Relaxed crystal structures

GeH4 (I4/mmm), relaxed in r2SCAN+D4:
{"group": "I4/mmm", "cell": {"a": 3.509, "c": 7.442}, "sites": [["Ge", "2a", 0, 0, 0], ["H", "4c", 0, 0.5, 0], ["H", "4e", 0, 0, 0.2067]]}

GeH4 (P-43m), relaxed in r2SCAN+D4:
{"group": "P-43m", "cell": {"a": 4.257}, "sites": [["Ge", "1a", 0, 0, 0], ["H", "4e", 0.2063, 0.2063, 0.2063]]}

GeH4 (Imm2), relaxed in r2SCAN+D4:
{"group": "Imm2", "cell": {"a": 3.557, "b": 6.934, "c": 4.68}, "sites": [["Ge", "2a", 0, 0, 0], ["H", "2a", 0, 0, 0.3243], ["H", "4d", 0, 0.19, 0.8384], ["H", "2b", 0.5, 0, -0.0009]]}

GeH4 (C2221), relaxed in r2SCAN+D4:
{"group": "C222_1", "cell": {"a": 4.695, "b": 7.816, "c": 6.7}, "sites": [["Ge", "4a", 0.0002, 0, 0], ["H", "4a", 0.3236, 0, 0], ["H", "8c", 0.8402, 0.1587, 0.9315], ["H", "4b", 0, 0.0785, 0.25]]}

GeH4 (I41/a), relaxed in r2SCAN+D4:
{"group": "I4_1/a", "origin": 1, "cell": {"a": 4.301, "c": 15.654}, "sites": [["Ge", "4a", 0, 0, 0], ["H", "16f", 0.2166, 0.1913, 0.056]]}

GeH4 (Imm2), relaxed in r2SCAN+rVV10:
{"group": "Imm2", "cell": {"a": 3.559, "b": 6.821, "c": 4.627}, "sites": [["Ge", "2a", 0, 0, 0], ["H", "2a", 0, 0, 0.3284], ["H", "4d", 0, 0.1935, 0.8367], ["H", "2b", 0.5, 0, -0.0013]]}

GeH4 (Immm), relaxed in r2SCAN+D4:
{"group": "Immm", "cell": {"a": 2.764, "b": 4.831, "c": 7.592}, "sites": [["Ge", "2a", 0, 0, 0], ["H", "4i", 0, 0, 0.2047], ["H", "4h", 0, 0.2684, 0.5]]}

GeH4 (P21/c), relaxed in r2SCAN+D4:
{"group": "P2_1/c", "cell": {"a": 7.532, "b": 4.834, "c": 7.571, "beta": 104.57}, "sites": [["Ge", "4e", 0.2521, 0.4363, 0.1576], ["H", "4e", 0.4169, 0.4511, 0.3216], ["H", "4e", 0.2993, 0.5717, 0.994], ["H", "4e", 0.0913, 0.5873, 0.2017], ["H", "4e", 0.1999, 0.1355, 0.1136]]}
